Relaxed structures: R-3m Ti8C5(0001) on P63/mmc Ti2AlC(0001)

1 cell of Ti8C5(0001) on 4 of Ti2AlC(0001), with [2-1-10] along [11-20]; the film is strained by −0.2% and −0.2% in the plane and +0.2% along its normal. The learned potential PET-MAD placed the film on the substrate, for up to three pairs of terminations. DFT then relaxed up to 6 Å on each side of the interface, with the rest of the substrate held and the rest of the film rigid, and the same atoms of each slab alone.

The interface (8 Al, 23 C and 40 Ti atoms), relaxed in r2SCAN+rVV10:
71
Lattice="6.104 0 0 -3.052 5.2862 0 0 0 40.32" pbc="T T F"
Al 0.006 1.76 7.063
Al 3.058 1.76 7.063
Al -1.52 4.403 7.063
Al 1.532 4.403 7.063
Ti 1.527 0.881 9.296
Ti 4.579 0.881 9.296
Ti 0.001 3.524 9.296
Ti 3.053 3.524 9.296
C -1.525 2.642 10.459
C 1.527 2.642 10.459
C -3.051 5.285 10.459
C 0.001 5.285 10.459
Ti 0.001 1.762 11.605
Ti 3.053 1.762 11.605
Ti -1.525 4.405 11.605
Ti 1.527 4.405 11.605
Al 1.526 0.881 13.854
Al 4.578 0.881 13.854
Al 0 3.524 13.854
Al 3.052 3.524 13.854
Ti 0 1.744 16.129
Ti 3.053 1.76 16.104
Ti -1.54 4.411 16.129
Ti 1.54 4.411 16.129
C -1.517 2.645 17.25
C 1.518 2.645 17.249
C 0.001 5.274 17.25
C 3.052 5.284 17.293
Ti 1.575 0.905 18.448
Ti 4.531 0.906 18.448
Ti 0.001 3.521 18.395
Ti 3.053 3.465 18.448
C 3.05 1.758 19.738
Ti 3.051 0.041 21.033
Ti 1.564 2.615 21.033
Ti 4.537 2.615 21.033
Ti 3.05 5.281 21.052
C 1.525 0.876 22.207
C 4.576 0.876 22.207
C -0.001 3.519 22.205
C 3.051 3.518 22.207
Ti -0.002 1.71 23.379
Ti 3.051 1.756 23.358
Ti -1.566 4.423 23.377
Ti 1.565 4.422 23.379
C 3.049 5.282 24.679
Ti 4.614 0.846 25.977
Ti 1.477 0.853 25.977
Ti -0.003 3.518 25.993
Ti 3.055 3.571 25.977
C -0.003 1.756 27.154
C 3.048 1.757 27.155
C -1.529 4.399 27.154
C 1.522 4.4 27.152
Ti -1.48 2.657 28.33
Ti 1.48 2.671 28.33
Ti -0.009 5.228 28.33
Ti 3.049 5.281 28.313
C -0.003 3.518 29.621
Ti -0.002 1.826 30.908
Ti -1.472 4.369 30.908
Ti 1.464 4.367 30.908
Ti 3.049 1.758 30.971
C 1.526 2.636 32.127
C 4.571 2.636 32.127
C -0.004 5.285 32.127
C 3.049 5.282 32.059
Ti 1.488 0.856 33.217
Ti 4.607 0.855 33.217
Ti 3.048 3.557 33.216
Ti -0.003 3.518 33.269

The strained slab of R-3m Ti8C5(0001) alone (15 C and 24 Ti atoms), relaxed in r2SCAN+rVV10:
39
Lattice="6.104 0 0 -3.052 5.2862 0 0 0 26.88" pbc="T T F"
C 3.054 1.748 6.801
Ti 3.054 0.061 7.906
Ti 1.591 2.592 7.904
Ti 4.515 2.592 7.906
Ti 3.052 5.274 7.922
C 0.001 3.511 9.026
C 1.522 0.865 9.064
C 4.584 0.865 9.065
C 3.053 3.517 9.064
Ti 0.001 1.71 10.245
Ti -1.556 4.411 10.244
Ti 1.561 4.41 10.245
Ti 3.053 1.749 10.251
C 3.053 5.273 11.534
Ti 1.481 0.845 12.832
Ti 4.618 0.838 12.833
Ti 0.001 3.51 12.849
Ti 3.059 3.563 12.833
C 0.001 1.748 14.01
C 3.052 1.749 14.01
C -1.526 4.391 14.009
C 1.526 4.392 14.008
Ti -1.476 2.649 15.186
Ti 1.484 2.663 15.186
Ti -0.005 5.22 15.186
Ti 3.053 5.273 15.169
C 0.001 3.509 16.477
Ti 0.002 1.818 17.764
Ti 3.053 1.75 17.826
Ti -1.468 4.361 17.764
Ti 1.468 4.359 17.764
C 3.052 5.274 18.914
C 1.53 2.628 18.983
C 4.575 2.628 18.983
C 0 5.277 18.983
Ti 1.492 0.848 20.072
Ti 4.611 0.847 20.073
Ti 0.001 3.51 20.125
Ti 3.052 3.548 20.072

The interface (8 Al, 23 C and 40 Ti atoms), relaxed in r2SCAN+rVV10:
71
Lattice="6.104 0 0 -3.052 5.2862 0 0 0 40.32" pbc="T T F"
Al 0.006 1.76 6.538
Al 3.058 1.76 6.538
Al -1.52 4.403 6.538
Al 1.532 4.403 6.538
Ti 1.527 0.881 8.771
Ti 4.579 0.881 8.771
Ti 0.001 3.524 8.771
Ti 3.053 3.524 8.771
C -1.525 2.642 9.934
C 1.527 2.642 9.934
C -3.051 5.285 9.934
C 0.001 5.285 9.934
Ti 0.001 1.762 11.08
Ti 3.053 1.762 11.08
Ti -1.525 4.405 11.08
Ti 1.527 4.405 11.08
Al 1.526 0.881 13.329
Al 4.578 0.881 13.329
Al 0 3.524 13.329
Al 3.052 3.524 13.329
Ti 0.014 1.768 15.609
Ti 3.064 1.768 15.609
Ti -1.513 4.412 15.608
Ti 1.539 4.411 15.608
C 0.015 0.006 16.743
C 3.067 0.006 16.744
C -1.511 2.65 16.74
C 1.541 2.65 16.743
Ti 1.544 0.887 17.92
Ti 4.596 0.89 17.92
Ti 0.016 3.531 17.921
Ti 3.071 3.531 17.92
Ti 1.582 4.457 20.438
Ti 0.038 1.825 20.469
Ti 3.129 1.825 20.47
Ti -1.468 4.435 20.469
C 0.066 0.057 21.616
C 3.103 0.057 21.616
C 1.585 2.688 21.617
C -1.467 2.696 21.663
Ti 1.585 0.933 22.75
Ti 4.637 0.877 22.806
Ti 0.11 3.606 22.806
Ti 3.062 3.607 22.804
C 1.587 4.459 24.098
Ti 0.016 0.033 25.403
Ti 3.153 0.026 25.404
Ti -1.465 2.698 25.42
Ti 1.594 2.751 25.404
C 1.587 0.937 26.581
C 4.64 0.936 26.581
C 0.061 3.58 26.579
C 3.113 3.579 26.581
Ti 1.587 4.461 27.74
Ti 3.162 1.837 27.757
Ti 0.018 1.851 27.757
Ti -1.47 4.407 27.757
C -1.464 2.698 29.054
Ti 1.587 0.939 30.326
Ti 4.641 0.984 30.346
Ti 0.024 3.558 30.346
Ti 3.15 3.56 30.346
C 0.056 1.821 31.519
C 3.119 1.821 31.516
C -1.464 4.455 31.516
C 1.589 4.462 31.571
Ti -1.467 2.701 32.646
Ti 0.142 0.101 32.7
Ti 3.034 0.101 32.696
Ti 1.588 2.607 32.7
C 1.592 0.935 33.835

The strained slab of R-3m Ti8C5(0001) alone (15 C and 24 Ti atoms), relaxed in r2SCAN+rVV10:
39
Lattice="6.104 0 0 -3.052 5.2862 0 0 0 26.88" pbc="T T F"
Ti 0.102 1.852 6.815
Ti 3.215 1.855 6.815
Ti -1.395 4.442 6.815
Ti 1.659 4.478 6.772
C 0.138 0.078 7.881
C 3.175 0.078 7.88
C 1.657 2.709 7.881
C -1.396 2.717 7.955
Ti 4.709 0.9 9.118
Ti 1.656 0.955 9.064
Ti 0.179 3.624 9.117
Ti 3.136 3.626 9.118
C 1.654 4.48 10.404
Ti 3.22 0.044 11.693
Ti 0.083 0.052 11.693
Ti -1.398 2.717 11.709
Ti 1.661 2.77 11.693
C 1.654 0.956 12.87
C 4.707 0.955 12.87
C 0.128 3.599 12.868
C 3.18 3.598 12.869
Ti 0.085 1.869 14.046
Ti 3.229 1.856 14.046
Ti -1.403 4.426 14.046
Ti 1.654 4.479 14.029
C -1.397 2.716 15.343
Ti 1.654 0.958 16.615
Ti 4.708 1.003 16.635
Ti 0.09 3.576 16.635
Ti 3.216 3.579 16.635
C 0.123 1.84 17.808
C 3.186 1.84 17.805
C -1.397 4.473 17.805
C 1.656 4.48 17.86
Ti -1.4 2.72 18.935
Ti 0.209 0.12 18.989
Ti 3.101 0.12 18.985
Ti 1.655 2.626 18.989
C 1.659 0.953 20.124

The interface (8 Al, 23 C and 40 Ti atoms), relaxed in r2SCAN+rVV10:
71
Lattice="6.104 0 0 -3.052 5.2862 0 0 0 40.32" pbc="T T F"
Ti 0.001 1.76 6.682
Ti 3.053 1.76 6.682
Ti -1.525 4.403 6.682
Ti 1.527 4.403 6.682
C -1.524 2.64 7.832
C 1.528 2.64 7.832
C -3.05 5.283 7.832
C 0.002 5.283 7.832
Ti 1.529 0.878 8.98
Ti 4.581 0.878 8.98
Ti 0.003 3.522 8.98
Ti 3.055 3.522 8.98
Al 0 1.762 11.239
Al 3.052 1.762 11.239
Al -1.526 4.405 11.239
Al 1.526 4.405 11.239
Ti 1.525 0.88 13.509
Ti 4.577 0.879 13.509
Ti -0.001 3.523 13.509
Ti 3.051 3.523 13.509
C 1.525 2.642 14.655
C 4.577 2.642 14.654
C 0 5.285 14.655
C 3.051 5.285 14.655
Ti -0.001 1.761 15.799
Ti 3.051 1.76 15.799
Ti -1.527 4.404 15.799
Ti 1.525 4.404 15.802
Al 1.525 0.878 18.078
Al 4.577 0.883 18.072
Al -0.005 3.519 18.072
Al 3.056 3.519 18.072
Ti 1.526 4.401 20.326
Ti -0.015 1.767 20.352
Ti 3.066 1.767 20.352
Ti -1.526 4.385 20.352
C 0.008 0 21.474
C 3.044 0.001 21.473
C 1.526 2.63 21.474
C 4.577 2.64 21.513
Ti 1.526 0.877 22.616
Ti 4.577 0.822 22.67
Ti 0.048 3.547 22.67
Ti 3.004 3.549 22.67
C 1.523 4.403 23.964
Ti 4.574 2.64 25.278
Ti 1.529 2.693 25.263
Ti 0.036 5.254 25.263
Ti 3.003 5.261 25.262
C 1.522 0.879 26.44
C 4.575 0.878 26.439
C -0.004 3.522 26.438
C 3.048 3.521 26.439
Ti -0.047 1.793 27.615
Ti 3.097 1.779 27.616
Ti -1.536 4.35 27.616
Ti 1.522 4.403 27.599
C 4.575 2.64 28.912
Ti 1.522 0.881 30.185
Ti 4.576 0.926 30.205
Ti -0.042 3.5 30.205
Ti 3.085 3.503 30.205
C -0.009 1.764 31.378
C 3.054 1.764 31.374
C -1.529 4.397 31.374
C 1.524 4.404 31.43
Ti 4.572 2.643 32.505
Ti 0.077 0.043 32.558
Ti 2.969 0.044 32.555
Ti 1.523 2.55 32.558
C 1.527 0.877 33.694
